Relaxed structures: InOCl on MoSTe

In the stack, the two sheets are strained by up to about 3% to share a cell.

The stack (Cl16In16Mo12O16S12Te12), relaxed in r2SCAN+rVV10:
84
Lattice="8.8856 0 0 2.9175 13.072 0 0 0 26.5961" pbc="T T F"
S 6.991 0.359 6.997
S 1.311 1.449 6.996
S 4.515 2.538 6.997
S 7.72 3.628 6.997
S 2.04 4.717 6.998
S 5.245 5.806 6.999
S 8.45 6.894 6.998
S 2.77 7.983 6.996
S 5.973 9.073 6.995
S 9.178 10.164 6.994
S 3.498 11.253 6.995
S 6.703 12.343 6.997
Mo 0.002 0.008 8.468
Mo 3.207 1.096 8.469
Mo 6.412 2.185 8.468
Mo 0.732 3.275 8.469
Mo 3.936 4.364 8.47
Mo 7.141 5.454 8.471
Mo 1.461 6.544 8.47
Mo 4.666 7.632 8.469
Mo 7.871 8.721 8.465
Mo 2.19 9.81 8.464
Mo 5.395 10.901 8.464
Mo 8.6 11.992 8.466
Te 6.991 0.358 10.366
Te 1.313 1.448 10.366
Te 4.518 2.537 10.364
Te 7.721 3.627 10.364
Te 2.039 4.718 10.366
Te 5.244 5.807 10.368
Te 8.449 6.898 10.369
Te 2.77 7.988 10.366
Te 5.977 9.078 10.358
Te 9.18 10.165 10.353
Te 3.497 11.251 10.355
Te 6.701 12.34 10.362
Cl 4.754 0.172 13.99
Cl 8.448 1.804 13.987
Cl 3.261 3.439 13.987
Cl 6.957 5.073 13.988
Cl 1.767 6.705 13.988
Cl 5.463 8.336 13.992
Cl 9.163 9.972 13.997
Cl 3.976 11.61 13.996
In 0.311 0.17 15.788
In 4.007 1.805 15.786
In 7.703 3.438 15.786
In 2.515 5.072 15.785
In 6.212 6.704 15.786
In 9.909 8.339 15.787
In 4.719 9.973 15.788
In 8.417 11.609 15.788
O 2.159 0.987 16.422
O 5.855 2.621 16.423
O 9.552 4.255 16.422
O 4.363 5.889 16.423
O 8.06 7.523 16.423
O 2.871 9.157 16.423
O 6.568 10.791 16.422
O 10.265 12.426 16.422
O 4.753 0.17 17.155
O 8.45 1.804 17.154
O 3.261 3.438 17.154
O 6.957 5.072 17.155
O 1.769 6.706 17.154
O 5.465 8.341 17.155
O 9.162 9.974 17.156
O 3.973 11.608 17.156
In 6.601 0.987 17.802
In 1.412 2.621 17.801
In 5.109 4.255 17.802
In 8.806 5.889 17.802
In 3.617 7.522 17.802
In 7.314 9.157 17.801
In 11.01 10.791 17.802
In 5.822 12.425 17.802
Cl 2.158 0.987 19.586
Cl 5.855 2.621 19.586
Cl 9.553 4.255 19.586
Cl 4.363 5.889 19.587
Cl 8.06 7.523 19.586
Cl 2.871 9.156 19.586
Cl 6.569 10.791 19.586
Cl 10.265 12.425 19.587
